Relaxed structures: R3m InSe(0001) on I4/mmm Ba2ZrO4(001)

6 cells of InSe(0001) on 5 of Ba2ZrO4(001), with [1-210] along [010]; the film is strained by +4.0% and +0.0% in the plane and −1.3% along its normal. The learned potential PET-MAD placed the film on the substrate, for up to three pairs of terminations. DFT then relaxed up to 6 Å on each side of the interface, with the rest of the substrate held and the rest of the film rigid, and the same atoms of each slab alone.

The interface (30 Ba, 36 In, 60 O, 36 Se and 15 Zr atoms), relaxed in r2SCAN+rVV10:
177
Lattice="4.1816 0 0 0 20.9081 0 0 0 56" pbc="T T F"
O 4.17 0.004 6.658
O 4.17 4.186 6.658
O 4.17 8.367 6.658
O 4.17 12.549 6.658
O 4.17 16.731 6.658
Ba 2.094 2.093 6.776
Ba 2.094 6.275 6.776
Ba 2.094 10.457 6.776
Ba 2.094 14.638 6.776
Ba 2.094 18.82 6.776
Zr 4.179 0.002 8.722
O 4.175 2.093 8.728
O 2.086 4.179 8.725
Zr 4.179 4.184 8.722
O 4.175 6.275 8.728
O 2.086 8.36 8.725
Zr 4.179 8.366 8.722
O 4.175 10.457 8.728
O 2.086 12.542 8.725
Zr 4.179 12.547 8.722
O 4.175 14.638 8.728
O 2.086 16.724 8.725
Zr 4.179 16.729 8.722
O 4.175 18.82 8.728
O 2.086 20.905 8.725
Ba 2.088 2.091 10.73
Ba 2.088 6.273 10.73
Ba 2.088 10.454 10.73
Ba 2.088 14.636 10.73
Ba 2.088 18.818 10.73
O 4.176 0.008 10.872
O 4.176 4.19 10.872
O 4.176 8.371 10.872
O 4.176 12.553 10.872
O 4.176 16.735 10.872
O 2.091 2.091 13.335
O 2.091 6.272 13.335
O 2.091 10.454 13.335
O 2.091 14.636 13.335
O 2.091 18.817 13.335
Ba 0 0 13.471
Ba 0 4.182 13.471
Ba 0 8.363 13.471
Ba 0 12.545 13.471
Ba 0 16.726 13.471
O 2.091 0 15.454
O 0 2.091 15.454
Zr 2.091 2.091 15.454
O 2.091 4.182 15.454
O 0 6.272 15.454
Zr 2.091 6.272 15.454
O 2.091 8.363 15.454
O 0 10.454 15.454
Zr 2.091 10.454 15.454
O 2.091 12.545 15.454
O 0 14.636 15.454
Zr 2.091 14.636 15.454
O 2.091 16.726 15.454
O 0 18.817 15.454
Zr 2.091 18.817 15.454
Ba 0 0 17.436
Ba 0 4.182 17.436
Ba 0 8.363 17.436
Ba 0 12.545 17.436
Ba 0 16.726 17.436
O 2.091 2.091 17.572
O 2.091 6.272 17.572
O 2.091 10.454 17.572
O 2.091 14.636 17.572
O 2.091 18.817 17.572
O 0.014 4.17 20.048
O 4.181 8.365 20.044
O 0.003 12.546 20.043
O 0.014 16.75 20.048
O 4.177 0.002 20.062
Ba 2.091 2.085 20.188
Ba 2.092 6.274 20.181
Ba 2.09 10.452 20.181
Ba 2.092 14.628 20.18
Ba 2.091 18.819 20.187
O 2.086 -0.001 22.204
O 0.003 2.089 22.205
Zr 0.006 4.177 22.184
O 2.101 4.171 22.18
O 0.004 6.271 22.168
O 2.09 8.363 22.181
Zr 4.18 8.363 22.187
O 0.001 10.453 22.178
O 2.092 12.543 22.178
Zr 4.181 12.539 22.187
O 0.004 14.636 22.163
Zr 0.005 16.726 22.184
O 2.1 16.738 22.181
O 0.002 18.82 22.212
Zr 4.176 20.906 22.203
Ba 2.095 6.265 24.127
Ba 2.088 14.625 24.123
Ba 2.079 2.071 24.169
Ba 2.073 10.439 24.159
O 0.009 12.552 24.248
Ba 2.079 18.812 24.168
O 4.169 0.016 24.272
O 0.037 4.218 24.252
O 4.18 8.376 24.251
O 0.036 16.706 24.251
Se 1.712 0.072 27.406
Se 3.795 3.535 27.364
Se 3.815 10.532 27.409
Se 3.799 17.528 27.387
Se 1.703 7.021 27.494
Se 1.7 14.029 27.503
In 3.796 1.195 28.641
In 1.711 4.614 28.657
In 3.793 8.186 28.657
In 1.726 11.65 28.669
In 3.788 15.21 28.672
In 1.717 18.637 28.669
In 3.802 1.199 31.438
In 1.706 4.68 31.452
In 3.8 8.17 31.45
In 1.708 11.658 31.463
In 3.8 15.155 31.458
In 1.705 18.636 31.457
Se 1.708 0.076 32.671
Se 3.799 3.561 32.671
Se 1.708 7.045 32.671
Se 3.799 10.53 32.671
Se 1.708 14.015 32.671
Se 3.799 17.499 32.671
Se 1.708 2.413 35.754
Se 3.799 5.898 35.754
Se 1.708 9.383 35.754
Se 3.799 12.867 35.754
Se 1.708 16.352 35.754
Se 3.799 19.837 35.754
In 1.708 0.059 36.979
In 3.799 3.544 36.979
In 1.708 7.029 36.979
In 3.799 10.513 36.979
In 1.708 13.998 36.979
In 3.799 17.483 36.979
In 1.709 0.045 39.773
In 3.8 3.53 39.773
In 1.709 7.015 39.773
In 3.8 10.499 39.773
In 1.709 13.984 39.773
In 3.8 17.469 39.773
Se 1.708 2.399 40.997
Se 3.799 5.884 40.997
Se 1.708 9.368 40.997
Se 3.799 12.853 40.997
Se 1.708 16.338 40.997
Se 3.799 19.822 40.997
Se 3.799 1.252 44.08
Se 1.708 4.736 44.08
Se 3.799 8.221 44.08
Se 1.708 11.706 44.08
Se 3.799 15.19 44.08
Se 1.708 18.675 44.08
In 1.708 2.382 45.305
In 3.799 5.867 45.305
In 1.708 9.352 45.305
In 3.799 12.836 45.305
In 1.708 16.321 45.305
In 3.799 19.806 45.305
In 1.719 2.381 48.106
In 3.809 5.866 48.106
In 1.719 9.351 48.106
In 3.809 12.835 48.106
In 1.719 16.32 48.106
In 3.809 19.805 48.106
Se 3.809 1.251 49.331
Se 1.718 4.736 49.331
Se 3.809 8.221 49.331
Se 1.718 11.705 49.331
Se 3.809 15.19 49.331
Se 1.718 18.675 49.331

The strained slab of R3m InSe(0001) alone (36 In and 36 Se atoms), relaxed in r2SCAN+rVV10:
72
Lattice="4.1816 0 0 0 20.9081 0 0 0 35.84" pbc="T T F"
Se 1.711 0.081 6.97
Se 3.803 3.565 6.968
Se 1.711 7.051 6.969
Se 3.801 10.536 6.968
Se 1.711 14.018 6.968
Se 3.802 17.504 6.969
In 3.802 1.21 8.196
In 1.711 4.694 8.195
In 3.802 8.18 8.195
In 1.711 11.665 8.196
In 3.802 15.148 8.195
In 1.712 18.634 8.196
In 3.792 1.214 10.991
In 1.701 4.699 10.991
In 3.792 8.183 10.991
In 1.701 11.668 10.992
In 3.792 15.152 10.992
In 1.701 18.637 10.991
Se 1.701 0.085 12.212
Se 3.792 3.569 12.212
Se 1.701 7.054 12.212
Se 3.792 10.539 12.212
Se 1.701 14.023 12.212
Se 3.792 17.508 12.212
Se 1.701 2.422 15.296
Se 3.792 5.907 15.296
Se 1.701 9.391 15.296
Se 3.792 12.876 15.296
Se 1.701 16.361 15.296
Se 3.792 19.845 15.296
In 1.7 0.068 16.52
In 3.791 3.552 16.52
In 1.7 7.037 16.52
In 3.791 10.522 16.52
In 1.7 14.007 16.52
In 3.791 17.491 16.52
In 1.702 0.054 19.314
In 3.792 3.539 19.314
In 1.702 7.023 19.314
In 3.792 10.508 19.314
In 1.702 13.993 19.314
In 3.792 17.477 19.314
Se 1.701 2.408 20.539
Se 3.792 5.892 20.539
Se 1.701 9.377 20.539
Se 3.792 12.862 20.539
Se 1.701 16.346 20.539
Se 3.792 19.831 20.539
Se 3.792 1.26 23.622
Se 1.701 4.745 23.622
Se 3.792 8.23 23.622
Se 1.701 11.714 23.622
Se 3.792 15.199 23.622
Se 1.701 18.684 23.622
In 1.7 2.391 24.846
In 3.791 5.876 24.846
In 1.7 9.36 24.846
In 3.791 12.845 24.846
In 1.7 16.33 24.846
In 3.791 19.814 24.846
In 1.711 2.39 27.648
In 3.802 5.875 27.648
In 1.711 9.359 27.648
In 3.802 12.844 27.648
In 1.711 16.329 27.648
In 3.802 19.814 27.648
Se 3.802 1.26 28.872
Se 1.711 4.745 28.872
Se 3.802 8.229 28.872
Se 1.711 11.714 28.872
Se 3.802 15.199 28.872
Se 1.711 18.683 28.872
